Relaxed structures: P63/mmc Cr2AlC(0001) on I4/mcm Zr2Si(001)

20 cells of Cr2AlC(0001) on 3 of Zr2Si(001), with [1-100] along [110]; the film is strained by −0.6% and −4.3% in the plane and +1.2% along its normal. The learned potential PET-MAD placed the film on the substrate, for up to three pairs of terminations. DFT then relaxed up to 6 Å on each side of the interface, with the rest of the substrate held and the rest of the film rigid, and the same atoms of each slab alone.

The interface (40 Al, 40 C, 80 Cr, 30 Si and 60 Zr atoms), relaxed in r2SCAN+rVV10:
250
Lattice="6.6193 6.6193 0 -13.2385 6.6193 0 0 0 38.4" pbc="T T F"
Zr -1.043 2.27 7.204
Zr -5.577 4.351 7.203
Zr 1.043 4.352 7.203
Zr -8.889 5.579 7.205
Zr -2.27 5.579 7.205
Zr 4.349 5.579 7.205
Zr -10.976 7.665 7.205
Zr -4.357 7.665 7.205
Zr 2.263 7.665 7.205
Zr -7.662 8.889 7.204
Zr -1.043 8.889 7.204
Zr -5.577 10.971 7.203
Si 0.001 0 8.426
Si -3.31 3.311 8.425
Si 3.309 3.311 8.425
Si -6.619 6.619 8.426
Si 0.001 6.619 8.426
Si -3.31 9.931 8.425
Zr 1.056 2.255 9.708
Zr -7.675 4.367 9.709
Zr -1.056 4.367 9.709
Zr -10.984 5.563 9.709
Zr -4.364 5.563 9.709
Zr 2.255 5.563 9.709
Zr -8.873 7.677 9.707
Zr -2.254 7.677 9.707
Zr 4.365 7.677 9.707
Zr -5.564 8.874 9.708
Zr 1.056 8.874 9.708
Zr -7.675 10.986 9.709
Si -3.308 3.309 11.05
Si 3.311 3.309 11.05
Si -3.308 9.928 11.05
Si 0.001 0 11.05
Si -6.618 6.619 11.05
Si 0.001 6.619 11.05
Zr -1.041 2.268 12.382
Zr -5.578 4.351 12.382
Zr 1.041 4.351 12.382
Zr -8.888 5.578 12.382
Zr -2.268 5.578 12.382
Zr 4.351 5.578 12.382
Zr -10.97 7.661 12.382
Zr -4.351 7.661 12.382
Zr 2.268 7.661 12.382
Zr -7.66 8.888 12.382
Zr -1.041 8.888 12.382
Zr -5.578 10.97 12.382
Si 0 0 13.703
Si -3.31 3.31 13.703
Si 3.31 3.31 13.703
Si -6.619 6.619 13.703
Si 0 6.619 13.703
Si -3.31 9.929 13.703
Zr 1.012 2.245 15.048
Zr -1.065 4.322 15.05
Zr -7.623 4.381 15.005
Zr -10.947 5.592 15.026
Zr -4.338 5.602 15.027
Zr 2.251 5.561 15.018
Zr -8.898 7.677 15.008
Zr -2.252 7.652 15.009
Zr -5.549 8.927 15.003
Zr 1.026 8.877 15.028
Zr -7.673 10.955 15.027
Zr 4.33 7.639 15.093
Si -3.375 3.301 16.322
Si 3.249 3.301 16.306
Si -0.009 6.562 16.306
Si -6.606 6.737 16.263
Si -3.195 9.944 16.264
Si -6.628 13.173 16.32
Zr -5.639 4.531 17.651
Zr -2.314 5.518 17.727
Zr 4.321 5.481 17.745
Zr -8.772 5.637 17.676
Zr -11.032 7.615 17.728
Zr 2.172 7.631 17.747
Zr -4.293 7.776 17.675
Zr -0.946 8.856 17.687
Zr -7.697 8.984 17.686
Zr -5.402 10.909 17.651
Zr 0.988 4.301 17.758
Zr -1.229 2.08 17.875
Si -3.579 3.312 18.693
Si -0.121 6.562 18.689
Si -6.525 6.846 18.652
Si -9.991 9.81 18.689
Si -3.087 10.024 18.651
Si -6.62 12.971 18.693
Cr -10.09 5.131 20.334
Cr 2.487 5.806 20.331
Cr -4.804 6.466 20.337
Cr -2.059 7.122 20.291
Cr -9.436 7.879 20.291
Cr -5.384 3.742 20.357
Cr -7.417 5.788 20.443
Cr -6.741 8.445 20.389
Cr -4.15 9.139 20.443
Cr -1.49 9.815 20.389
Cr -6.194 11.173 20.358
Cr -3.406 1.838 20.464
Cr -0.781 2.539 20.512
Cr 1.796 3.159 20.465
Cr -2.752 4.458 20.477
Cr -0.159 5.115 20.466
Cr 5.139 6.532 20.462
Cr -12.099 7.185 20.476
Cr 0.527 7.816 20.47
Cr -8.742 10.465 20.47
C -4.328 4.927 21.448
C -8.987 6.282 21.402
C -3.655 7.57 21.403
C -5.01 12.229 21.448
C -6.955 4.259 21.465
C 2.934 4.291 21.503
C -1.679 5.637 21.509
C 0.971 6.253 21.504
C -6.315 6.916 21.513
C 3.588 6.907 21.51
C -10.921 8.26 21.508
C -1.038 8.26 21.468
C -8.297 8.899 21.468
C 1.661 8.912 21.533
C -5.679 9.603 21.465
C -3.022 10.241 21.511
C -7.646 11.6 21.532
C -0.374 0.992 21.584
C -2.328 2.946 21.586
C 0.304 3.623 21.608
Cr -3.892 3.416 22.632
Cr -8.534 4.739 22.573
Cr 1.426 4.744 22.628
Cr -5.855 5.366 22.57
Cr 4.043 5.384 22.606
Cr -3.237 6.064 22.552
Cr -10.494 6.701 22.55
Cr -0.582 6.737 22.607
Cr -7.874 7.361 22.563
Cr 2.064 7.361 22.606
Cr -5.2 8.025 22.574
Cr -2.577 8.685 22.563
Cr -9.821 9.358 22.605
Cr 0.076 9.363 22.589
Cr -7.196 10.015 22.588
Cr -4.572 10.703 22.57
Cr -6.522 12.667 22.631
Cr -1.915 1.404 22.657
Cr 0.773 2.07 22.657
Cr -1.249 4.094 22.658
Al -3.433 1.887 24.714
Al -0.774 2.544 24.716
Al 1.887 3.21 24.712
Al -5.424 3.869 24.701
Al -2.773 4.55 24.711
Al -10.044 5.191 24.683
Al -0.108 5.206 24.712
Al -7.398 5.848 24.686
Al 2.542 5.86 24.715
Al -4.748 6.514 24.684
Al 5.187 6.505 24.714
Al -12.008 7.165 24.711
Al -2.112 7.18 24.689
Al -9.378 7.827 24.689
Al 0.542 7.846 24.706
Al -6.736 8.489 24.682
Al -4.09 9.16 24.686
Al -1.45 9.823 24.682
Al -8.712 10.479 24.705
Al -6.07 11.133 24.701
Cr -1.9 1.42 26.796
Cr 0.748 2.082 26.796
Cr -3.886 3.406 26.796
Cr -1.238 4.068 26.796
Cr -8.519 4.73 26.796
Cr 1.41 4.73 26.796
Cr -5.872 5.392 26.796
Cr 4.057 5.392 26.796
Cr -3.224 6.054 26.796
Cr -10.505 6.716 26.796
Cr -0.576 6.716 26.796
Cr -7.857 7.378 26.796
Cr 2.071 7.378 26.796
Cr -5.21 8.04 26.796
Cr -2.562 8.702 26.796
Cr -9.843 9.364 26.796
Cr 0.086 9.364 26.796
Cr -7.196 10.025 26.796
Cr -4.548 10.687 26.796
Cr -6.534 12.673 26.796
C -0.363 0.972 27.901
C -2.349 2.958 27.901
C 0.299 3.62 27.901
C -6.983 4.282 27.901
C 2.946 4.282 27.901
C -4.335 4.944 27.901
C -1.687 5.606 27.901
C -8.968 6.268 27.901
C 0.961 6.268 27.901
C -6.321 6.93 27.901
C 3.608 6.93 27.901
C -3.673 7.591 27.901
C -10.954 8.253 27.901
C -1.025 8.253 27.901
C -8.306 8.915 27.901
C 1.623 8.915 27.901
C -5.659 9.577 27.901
C -3.011 10.239 27.901
C -7.645 11.563 27.901
C -4.997 12.225 27.901
Cr -3.459 1.848 28.985
Cr -0.811 2.51 28.985
Cr 1.836 3.172 28.985
Cr -5.445 3.834 28.985
Cr -2.797 4.496 28.985
Cr -10.078 5.158 28.985
Cr -0.149 5.158 28.985
Cr -7.43 5.82 28.985
Cr 2.498 5.82 28.985
Cr -4.783 6.481 28.985
Cr 5.146 6.482 28.985
Cr -12.064 7.143 28.985
Cr -2.135 7.143 28.985
Cr -9.416 7.805 28.985
Cr 0.513 7.805 28.985
Cr -6.769 8.467 28.985
Cr -4.121 9.129 28.985
Cr -1.473 9.791 28.985
Cr -8.754 10.453 28.985
Cr -6.107 11.115 28.985
Al -1.922 1.4 31.166
Al 0.726 2.062 31.166
Al -3.908 3.386 31.166
Al -1.26 4.048 31.166
Al -8.541 4.71 31.166
Al 1.388 4.71 31.166
Al -5.894 5.371 31.166
Al 4.035 5.371 31.166
Al -3.246 6.033 31.166
Al -10.527 6.695 31.166
Al -0.598 6.695 31.166
Al -7.879 7.357 31.166
Al 2.05 7.357 31.166
Al -5.232 8.019 31.166
Al -2.584 8.681 31.166
Al -9.865 9.343 31.166
Al 0.064 9.343 31.166
Al -7.217 10.005 31.166
Al -4.57 10.667 31.166
Al -6.556 12.653 31.166

The strained slab of P63/mmc Cr2AlC(0001) alone (40 Al, 40 C and 80 Cr atoms), relaxed in r2SCAN+rVV10:
160
Lattice="6.6193 6.6193 0 -13.2385 6.6193 0 0 0 24" pbc="T T F"
Cr -3.456 1.849 6.662
Cr -0.809 2.511 6.662
Cr 1.839 3.173 6.662
Cr -5.442 3.834 6.662
Cr -2.794 4.496 6.662
Cr -10.076 5.158 6.662
Cr -0.147 5.158 6.662
Cr -7.428 5.82 6.662
Cr 2.501 5.82 6.662
Cr -4.78 6.482 6.662
Cr 5.149 6.482 6.662
Cr -12.061 7.144 6.662
Cr -2.133 7.144 6.662
Cr -9.414 7.806 6.662
Cr 0.515 7.806 6.662
Cr -6.766 8.468 6.662
Cr -4.118 9.13 6.662
Cr -1.471 9.792 6.662
Cr -8.752 10.454 6.662
Cr -6.104 11.116 6.662
C -0.358 0.974 7.702
C -2.344 2.959 7.702
C 0.303 3.621 7.702
C -6.978 4.283 7.702
C 2.951 4.283 7.702
C -4.33 4.945 7.702
C -1.682 5.607 7.702
C -8.963 6.269 7.702
C 0.965 6.269 7.702
C -6.316 6.931 7.702
C 3.613 6.931 7.702
C -3.668 7.593 7.702
C -10.949 8.255 7.702
C -1.02 8.255 7.702
C -8.302 8.917 7.702
C 1.627 8.917 7.702
C -5.654 9.579 7.702
C -3.006 10.241 7.702
C -7.64 11.564 7.702
C -4.992 12.226 7.702
Cr -1.899 1.417 8.82
Cr 0.749 2.079 8.82
Cr -3.884 3.403 8.82
Cr -1.237 4.065 8.82
Cr -8.518 4.727 8.82
Cr 1.411 4.727 8.82
Cr -5.87 5.389 8.82
Cr 4.059 5.389 8.82
Cr -3.222 6.051 8.82
Cr -10.504 6.713 8.82
Cr -0.575 6.713 8.82
Cr -7.856 7.375 8.82
Cr 2.073 7.375 8.82
Cr -5.208 8.037 8.82
Cr -2.56 8.699 8.82
Cr -9.842 9.361 8.82
Cr 0.087 9.361 8.82
Cr -7.194 10.023 8.82
Cr -4.546 10.685 8.82
Cr -6.532 12.67 8.82
Al -3.422 1.881 10.917
Al -0.775 2.543 10.917
Al 1.873 3.205 10.917
Al -5.408 3.867 10.917
Al -2.76 4.529 10.917
Al -10.041 5.191 10.917
Al -0.112 5.191 10.917
Al -7.394 5.853 10.917
Al 2.535 5.853 10.917
Al -4.746 6.515 10.917
Al 5.183 6.515 10.917
Al -12.027 7.176 10.917
Al -2.098 7.176 10.917
Al -9.38 7.838 10.917
Al 0.549 7.838 10.917
Al -6.732 8.5 10.917
Al -4.084 9.162 10.917
Al -1.436 9.824 10.917
Al -8.718 10.486 10.917
Al -6.07 11.148 10.917
Cr -1.897 1.421 13.012
Cr 0.75 2.082 13.012
Cr -3.883 3.406 13.012
Cr -1.235 4.068 13.012
Cr -8.517 4.73 13.012
Cr 1.412 4.73 13.012
Cr -5.869 5.392 13.012
Cr 4.06 5.392 13.012
Cr -3.221 6.054 13.012
Cr -10.502 6.716 13.012
Cr -0.573 6.716 13.012
Cr -7.855 7.378 13.012
Cr 2.074 7.378 13.012
Cr -5.207 8.04 13.012
Cr -2.559 8.702 13.012
Cr -9.841 9.364 13.012
Cr 0.088 9.364 13.012
Cr -7.193 10.025 13.012
Cr -4.545 10.688 13.012
Cr -6.531 12.673 13.012
C -0.361 0.972 14.118
C -2.346 2.958 14.118
C 0.301 3.62 14.118
C -6.98 4.282 14.118
C 2.949 4.282 14.118
C -4.332 4.944 14.118
C -1.684 5.606 14.118
C -8.966 6.268 14.118
C 0.963 6.268 14.118
C -6.318 6.93 14.118
C 3.611 6.93 14.118
C -3.67 7.592 14.118
C -10.951 8.254 14.118
C -1.022 8.254 14.118
C -8.304 8.915 14.118
C 1.625 8.915 14.118
C -5.656 9.577 14.118
C -3.008 10.239 14.118
C -7.642 11.563 14.118
C -4.994 12.225 14.118
Cr -3.456 1.848 15.201
Cr -0.808 2.51 15.201
Cr 1.839 3.172 15.201
Cr -5.442 3.834 15.201
Cr -2.794 4.496 15.201
Cr -10.075 5.158 15.201
Cr -0.147 5.158 15.201
Cr -7.428 5.82 15.201
Cr 2.501 5.82 15.201
Cr -4.78 6.482 15.201
Cr 5.149 6.482 15.201
Cr -12.061 7.144 15.201
Cr -2.132 7.144 15.201
Cr -9.414 7.806 15.201
Cr 0.515 7.806 15.201
Cr -6.766 8.467 15.201
Cr -4.118 9.129 15.201
Cr -1.47 9.791 15.201
Cr -8.752 10.453 15.201
Cr -6.104 11.115 15.201
Al -1.919 1.4 17.382
Al 0.728 2.062 17.382
Al -3.905 3.386 17.382
Al -1.257 4.048 17.382
Al -8.539 4.71 17.382
Al 1.39 4.71 17.382
Al -5.891 5.372 17.382
Al 4.038 5.372 17.382
Al -3.243 6.033 17.382
Al -10.524 6.695 17.382
Al -0.596 6.695 17.382
Al -7.877 7.357 17.382
Al 2.052 7.357 17.382
Al -5.229 8.019 17.382
Al -2.581 8.681 17.382
Al -9.863 9.343 17.382
Al 0.066 9.343 17.382
Al -7.215 10.005 17.382
Al -4.567 10.667 17.382
Al -6.553 12.653 17.382

The interface (40 Al, 40 C, 80 Cr, 30 Si and 60 Zr atoms), relaxed in r2SCAN+rVV10:
250
Lattice="6.6193 6.6193 0 -13.2385 6.6193 0 0 0 38.4" pbc="T T F"
Si 0 0.004 6.676
Si -6.619 6.623 6.676
Si 0 6.623 6.676
Zr 1.058 2.231 7.846
Zr -7.687 4.393 7.841
Zr -1.068 4.393 7.841
Zr -11.011 5.558 7.845
Zr -4.391 5.558 7.845
Zr 2.228 5.558 7.845
Zr -8.845 7.686 7.843
Zr -2.226 7.686 7.843
Zr 4.394 7.686 7.843
Zr -5.561 8.851 7.846
Zr 1.058 8.851 7.846
Zr -7.687 11.012 7.841
Si -0.001 0.002 9.128
Si -3.309 3.311 9.083
Si 3.31 3.311 9.083
Si -6.62 6.621 9.128
Si -0.001 6.621 9.128
Si -3.309 9.93 9.083
Zr -1.046 2.265 10.398
Zr -5.571 4.356 10.395
Zr 1.048 4.356 10.395
Zr -8.884 5.575 10.397
Zr -2.265 5.575 10.397
Zr 4.354 5.575 10.397
Zr -10.974 7.668 10.398
Zr -4.355 7.668 10.398
Zr 2.264 7.668 10.398
Zr -7.665 8.884 10.398
Zr -1.046 8.884 10.398
Zr -5.571 10.975 10.395
Si -3.308 3.31 11.719
Si 3.311 3.31 11.719
Si -3.308 9.929 11.719
Si 0 -0.001 11.763
Si -6.619 6.619 11.763
Si 0 6.619 11.763
Zr 1.041 2.268 13.059
Zr -7.66 4.351 13.059
Zr -1.041 4.351 13.059
Zr -10.97 5.578 13.059
Zr -4.351 5.578 13.059
Zr 2.268 5.578 13.059
Zr -8.888 7.661 13.059
Zr -2.268 7.661 13.059
Zr 4.351 7.661 13.059
Zr -5.578 8.888 13.059
Zr 1.041 8.888 13.059
Zr -7.661 10.97 13.059
Si -0.006 0.003 14.345
Si -6.614 6.618 14.335
Si -0.002 6.623 14.338
Si -3.308 3.294 14.375
Si 3.301 3.31 14.4
Si -3.313 9.952 14.364
Zr -1.027 2.265 15.681
Zr -5.57 4.328 15.681
Zr -8.875 5.603 15.693
Zr -2.278 5.577 15.663
Zr 4.334 5.58 15.717
Zr 2.257 7.643 15.709
Zr -10.97 7.652 15.707
Zr -4.332 7.662 15.661
Zr -7.671 8.87 15.726
Zr -1.047 8.923 15.674
Zr -5.608 10.984 15.687
Zr 1.033 4.367 15.759
Si -3.29 3.273 16.924
Si -6.554 6.584 16.934
Si -0.068 6.673 16.95
Si -3.333 9.987 16.881
Si -0.021 0.01 16.961
Si 3.293 3.303 16.995
Zr -4.224 5.434 18.345
Zr -5.446 8.92 18.329
Zr -2.26 1.16 18.437
Zr 1.143 2.228 18.427
Zr -1.191 4.306 18.412
Zr -7.797 4.401 18.432
Zr -8.786 7.751 18.443
Zr -2.386 7.918 18.352
Zr 1.137 8.928 18.426
Zr -7.773 10.921 18.408
Zr -4.361 12.045 18.407
Zr 2.144 5.461 18.483
Si -6.41 6.646 19.235
Si -0.236 6.655 19.243
Si -6.62 13.15 19.269
Cr -0.71 2.392 20.837
Cr -3.988 9.119 20.807
Cr -6.027 11.139 20.819
Cr -3.441 1.728 20.92
Cr -5.37 3.795 20.895
Cr -2.742 4.401 20.858
Cr 0.011 5.083 20.942
Cr -9.925 5.168 20.93
Cr -4.728 6.452 20.898
Cr -1.991 7.011 20.871
Cr -6.735 8.398 20.871
Cr -1.326 9.692 20.88
Cr 1.997 3.136 20.957
Cr 2.633 5.762 21.037
Cr 5.186 6.386 21.019
Cr -11.914 7.093 21.016
Cr -9.378 7.73 21.019
Cr 0.673 7.714 21.023
Cr -8.748 10.389 20.965
Cr -7.394 5.776 21.05
C -2.27 2.869 21.917
C -3.571 7.56 21.908
C -5.558 9.537 21.869
C -2.894 10.185 21.931
C -0.273 0.902 22.039
C 0.403 3.513 21.969
C -6.888 4.201 22.018
C -4.25 4.897 21.971
C -1.592 5.494 21.971
C -0.918 8.164 22.005
C -8.231 8.861 22.019
C -7.551 11.471 22.016
C -4.887 12.148 22.018
C 3.028 4.234 22.12
C -8.895 6.225 22.126
C 1.076 6.181 22.107
C -6.232 6.891 22.062
C 3.684 6.896 22.11
C -10.86 8.228 22.104
C 1.717 8.899 22.057
Cr -1.158 3.965 23.05
Cr -1.802 1.387 23.121
Cr 0.816 2.022 23.132
Cr -3.779 3.367 23.1
Cr -8.435 4.624 23.136
Cr -5.774 5.331 23.115
Cr -3.135 6 23.062
Cr -0.511 6.62 23.132
Cr -5.1 8.027 23.055
Cr -2.473 8.631 23.057
Cr 0.163 9.292 23.126
Cr -7.072 9.951 23.071
Cr -4.445 10.594 23.051
Cr -6.44 12.587 23.131
Cr 1.477 4.634 23.168
Cr 4.169 5.32 23.182
Cr -10.43 6.639 23.186
Cr -7.758 7.34 23.161
Cr 2.154 7.335 23.185
Cr -9.737 9.304 23.184
Al -3.328 1.839 25.226
Al -0.69 2.499 25.229
Al 1.963 3.138 25.243
Al -5.314 3.806 25.214
Al -2.669 4.481 25.201
Al -9.955 5.11 25.223
Al -0.04 5.121 25.225
Al -7.301 5.783 25.225
Al 2.622 5.786 25.238
Al -4.655 6.464 25.197
Al 5.278 6.466 25.231
Al -11.95 7.114 25.236
Al -2.024 7.117 25.205
Al -9.285 7.772 25.245
Al 0.622 7.775 25.233
Al -6.622 8.447 25.218
Al -3.989 9.101 25.203
Al -1.35 9.752 25.221
Al -8.596 10.422 25.234
Al -5.965 11.078 25.208
Cr -1.808 1.359 27.317
Cr 0.84 2.021 27.317
Cr -3.793 3.345 27.317
Cr -1.146 4.007 27.317
Cr -8.427 4.669 27.317
Cr 1.502 4.669 27.317
Cr -5.779 5.33 27.317
Cr 4.15 5.33 27.317
Cr -3.131 5.992 27.317
Cr -10.413 6.654 27.317
Cr -0.484 6.654 27.317
Cr -7.765 7.316 27.317
Cr 2.164 7.316 27.317
Cr -5.117 7.978 27.317
Cr -2.469 8.64 27.317
Cr -9.751 9.302 27.317
Cr 0.178 9.302 27.317
Cr -7.103 9.964 27.317
Cr -4.455 10.626 27.317
Cr -6.441 12.612 27.317
C -0.271 0.911 28.423
C -2.257 2.897 28.423
C 0.391 3.558 28.423
C -6.89 4.22 28.423
C 3.039 4.22 28.423
C -4.242 4.882 28.423
C -1.595 5.544 28.423
C -8.876 6.206 28.423
C 1.053 6.206 28.423
C -6.228 6.868 28.423
C 3.701 6.868 28.423
C -3.58 7.53 28.423
C -10.862 8.192 28.423
C -0.933 8.192 28.423
C -8.214 8.854 28.423
C 1.715 8.854 28.423
C -5.566 9.516 28.423
C -2.918 10.178 28.423
C -7.552 11.502 28.423
C -4.904 12.163 28.423
Cr -3.366 1.787 29.506
Cr -0.719 2.449 29.506
Cr 1.929 3.11 29.506
Cr -5.352 3.772 29.506
Cr -2.704 4.434 29.506
Cr -9.986 5.096 29.506
Cr -0.057 5.096 29.506
Cr -7.338 5.758 29.506
Cr 2.591 5.758 29.506
Cr -4.69 6.42 29.506
Cr 5.239 6.42 29.506
Cr -11.971 7.082 29.506
Cr -2.042 7.082 29.506
Cr -9.324 7.744 29.506
Cr 0.605 7.744 29.506
Cr -6.676 8.406 29.506
Cr -4.028 9.068 29.506
Cr -1.381 9.73 29.506
Cr -8.662 10.392 29.506
Cr -6.014 11.054 29.506
Al -1.83 1.338 31.687
Al 0.818 2 31.687
Al -3.815 3.324 31.687
Al -1.168 3.986 31.687
Al -8.449 4.648 31.687
Al 1.48 4.648 31.687
Al -5.801 5.31 31.687
Al 4.128 5.31 31.687
Al -3.153 5.972 31.687
Al -10.435 6.634 31.687
Al -0.506 6.634 31.687
Al -7.787 7.296 31.687
Al 2.142 7.296 31.687
Al -5.139 7.958 31.687
Al -2.492 8.62 31.687
Al -9.773 9.281 31.687
Al 0.156 9.282 31.687
Al -7.125 9.943 31.687
Al -4.477 10.605 31.687
Al -6.463 12.591 31.687

The interface (40 Al, 40 C, 80 Cr, 30 Si and 60 Zr atoms), relaxed in r2SCAN+rVV10:
250
Lattice="6.6193 6.6193 0 -13.2385 6.6193 0 0 0 38.4" pbc="T T F"
Si 0 0.002 6.804
Si -3.312 3.312 6.802
Si 3.307 3.312 6.802
Si -6.619 6.621 6.804
Si 0 6.621 6.804
Si -3.312 9.931 6.802
Zr 1.095 2.215 7.901
Zr -7.717 4.407 7.902
Zr -1.098 4.407 7.902
Zr -11.024 5.524 7.905
Zr -4.404 5.524 7.905
Zr 2.215 5.524 7.905
Zr -8.833 7.715 7.901
Zr -2.214 7.715 7.901
Zr 4.406 7.715 7.901
Zr -5.524 8.834 7.901
Zr 1.095 8.834 7.901
Zr -7.717 11.027 7.902
Si -0.001 0.002 9.249
Si -3.309 3.31 9.25
Si 3.31 3.31 9.25
Si -6.62 6.621 9.249
Si -0.001 6.621 9.249
Si -3.309 9.929 9.25
Zr -1.039 2.27 10.531
Zr -5.579 4.349 10.529
Zr 1.04 4.349 10.529
Zr -8.89 5.581 10.531
Zr -2.271 5.581 10.531
Zr 4.348 5.581 10.531
Zr -10.969 7.659 10.532
Zr -4.35 7.659 10.532
Zr 2.269 7.659 10.532
Zr -7.658 8.889 10.531
Zr -1.039 8.889 10.531
Zr -5.579 10.968 10.529
Si 0 0 11.871
Si -3.31 3.31 11.871
Si 3.31 3.31 11.871
Si -6.619 6.619 11.871
Si 0 6.619 11.871
Si -3.31 9.929 11.871
Zr 1.041 2.268 13.192
Zr -7.66 4.351 13.192
Zr -1.041 4.351 13.192
Zr -10.97 5.578 13.192
Zr -4.351 5.578 13.192
Zr 2.268 5.578 13.192
Zr -8.888 7.661 13.192
Zr -2.268 7.661 13.192
Zr 4.351 7.661 13.192
Zr -5.578 8.888 13.192
Zr 1.041 8.888 13.192
Zr -7.661 10.97 13.192
Si 0.001 0 14.509
Si -3.317 3.303 14.512
Si 3.31 3.31 14.509
Si -6.626 6.612 14.51
Si -0.001 6.624 14.506
Si -3.304 9.928 14.507
Zr -1.04 2.269 15.818
Zr -5.591 4.338 15.836
Zr 1.032 4.349 15.814
Zr -2.272 5.573 15.826
Zr 4.356 5.572 15.826
Zr -10.976 7.666 15.826
Zr -4.354 7.658 15.825
Zr -7.659 8.889 15.816
Zr -1.042 8.886 15.834
Zr -5.58 10.961 15.812
Zr -8.88 5.562 15.863
Zr 2.251 7.667 15.864
Si -3.304 3.289 17.142
Si 3.304 3.314 17.082
Si -6.638 6.625 17.142
Si -0.003 6.615 17.144
Si -3.314 9.927 17.14
Si -6.614 13.232 17.083
Zr 1.054 2.252 18.437
Zr -1.161 4.459 18.448
Zr -5.469 8.769 18.447
Zr -7.677 10.983 18.435
Zr -7.786 4.464 18.525
Zr -11.018 5.518 18.45
Zr -4.421 5.507 18.482
Zr 2.21 5.529 18.45
Zr -8.865 7.729 18.452
Zr -2.273 7.659 18.487
Zr 4.419 7.678 18.455
Zr 1.158 8.761 18.526
Cr -3.092 2.954 20.749
Cr -0.382 3.515 20.747
Cr 0.239 6.287 20.712
Cr -6.988 6.847 20.75
Cr -6.425 9.558 20.742
Cr -3.654 10.181 20.713
Cr -1.02 0.951 20.846
Cr 2.267 4.207 20.789
Cr -2.411 5.604 20.762
Cr -9.611 6.215 20.767
Cr 2.892 6.95 20.77
Cr -4.337 7.528 20.761
Cr -8.997 8.923 20.842
Cr -5.734 12.214 20.785
Cr -5.094 4.848 20.887
Cr 4.851 4.94 20.863
Cr -11.624 8.175 20.869
Cr -1.647 8.294 20.892
Cr -7.638 4.195 20.983
Cr 0.87 8.925 20.981
C -1.936 4.037 21.815
C 0.705 4.712 21.782
C -5.904 8.005 21.812
C -5.233 10.648 21.78
C -2.594 1.413 21.863
C 0.072 2.043 21.936
C -9.22 4.686 21.897
C 3.316 5.384 21.892
C -3.933 6.009 21.891
C 5.988 6.027 21.924
C -11.177 6.638 21.893
C -1.276 6.687 21.869
C -8.53 7.35 21.859
C 1.362 7.342 21.896
C -3.255 8.665 21.868
C -10.535 9.312 21.927
C -7.9 10.015 21.928
C -4.562 3.365 21.976
C -6.578 5.379 21.977
C -0.614 9.329 22.118
Cr -0.811 5.133 22.928
Cr -4.811 9.13 22.926
Cr -1.498 2.52 22.976
Cr 1.16 3.184 22.994
Cr 3.787 3.828 23.027
Cr -3.442 4.49 23.001
Cr -8.125 5.829 23.017
Cr 1.787 5.794 22.959
Cr -5.453 6.5 23
Cr 4.442 6.485 23.004
Cr -12.735 7.108 23.028
Cr -2.82 7.122 22.993
Cr -10.076 7.766 23.003
Cr -7.423 8.445 22.973
Cr 2.503 8.438 23.017
Cr -6.762 11.101 22.989
Cr -4.15 11.728 22.959
Cr -6.104 3.838 23.134
Cr -0.161 7.728 23.068
Cr -2.214 9.781 23.067
Al -1.037 0.981 25.096
Al 1.625 1.64 25.097
Al -3.009 2.958 25.104
Al -0.371 3.623 25.091
Al -7.665 4.296 25.126
Al 2.277 4.287 25.106
Al 4.937 4.948 25.097
Al -4.973 4.97 25.122
Al -2.329 5.606 25.093
Al 0.301 6.236 25.114
Al -9.645 6.258 25.105
Al -6.985 6.935 25.103
Al 2.935 6.918 25.105
Al -4.336 7.613 25.093
Al -1.697 8.246 25.117
Al -8.96 8.905 25.096
Al 0.973 8.897 25.127
Al -6.32 9.571 25.09
Al -3.707 10.243 25.114
Al -5.657 12.218 25.105
Cr 0.497 0.511 27.199
Cr -1.489 2.497 27.199
Cr 1.159 3.159 27.199
Cr -6.123 3.821 27.199
Cr 3.806 3.821 27.199
Cr -3.475 4.483 27.199
Cr -0.827 5.145 27.199
Cr -8.108 5.807 27.199
Cr 1.82 5.807 27.199
Cr -5.461 6.469 27.199
Cr 4.468 6.469 27.199
Cr -2.813 7.131 27.199
Cr -10.094 7.793 27.199
Cr -0.165 7.793 27.199
Cr -7.446 8.454 27.199
Cr 2.482 8.454 27.199
Cr -4.799 9.116 27.199
Cr -2.151 9.778 27.199
Cr -6.785 11.102 27.199
Cr -4.137 11.764 27.199
C -2.6 1.387 28.305
C 0.048 2.049 28.305
C 2.695 2.711 28.305
C -4.586 3.373 28.305
C -1.938 4.035 28.305
C -9.219 4.697 28.305
C 0.71 4.697 28.305
C -6.572 5.359 28.305
C 3.357 5.359 28.305
C -3.924 6.02 28.305
C 6.005 6.02 28.305
C -11.205 6.682 28.305
C -1.276 6.682 28.305
C -8.557 7.344 28.305
C 1.372 7.344 28.305
C -5.91 8.006 28.305
C -3.262 8.668 28.305
C -0.614 9.33 28.305
C -7.895 9.992 28.305
C -5.248 10.654 28.305
Cr -1.062 0.939 29.388
Cr 1.586 1.601 29.388
Cr -3.048 2.925 29.388
Cr -0.4 3.587 29.388
Cr -7.681 4.248 29.388
Cr 2.248 4.249 29.388
Cr -5.034 4.911 29.388
Cr 4.895 4.911 29.388
Cr -2.386 5.572 29.388
Cr -9.667 6.234 29.388
Cr 0.262 6.234 29.388
Cr -7.02 6.896 29.388
Cr 2.909 6.896 29.388
Cr -4.372 7.558 29.388
Cr -1.724 8.22 29.388
Cr -9.005 8.882 29.388
Cr 0.924 8.882 29.388
Cr -6.358 9.544 29.388
Cr -3.71 10.206 29.388
Cr -5.696 12.192 29.388
Al 0.475 0.491 31.569
Al -1.511 2.477 31.569
Al 1.137 3.138 31.569
Al -6.145 3.8 31.569
Al 3.784 3.8 31.569
Al -3.497 4.462 31.569
Al -0.849 5.124 31.569
Al -8.13 5.786 31.569
Al 1.799 5.786 31.569
Al -5.483 6.448 31.569
Al 4.446 6.448 31.569
Al -2.835 7.11 31.569
Al -10.116 7.772 31.569
Al -0.187 7.772 31.569
Al -7.468 8.434 31.569
Al 2.461 8.434 31.569
Al -4.821 9.096 31.569
Al -2.173 9.758 31.569
Al -6.806 11.082 31.569
Al -4.159 11.744 31.569
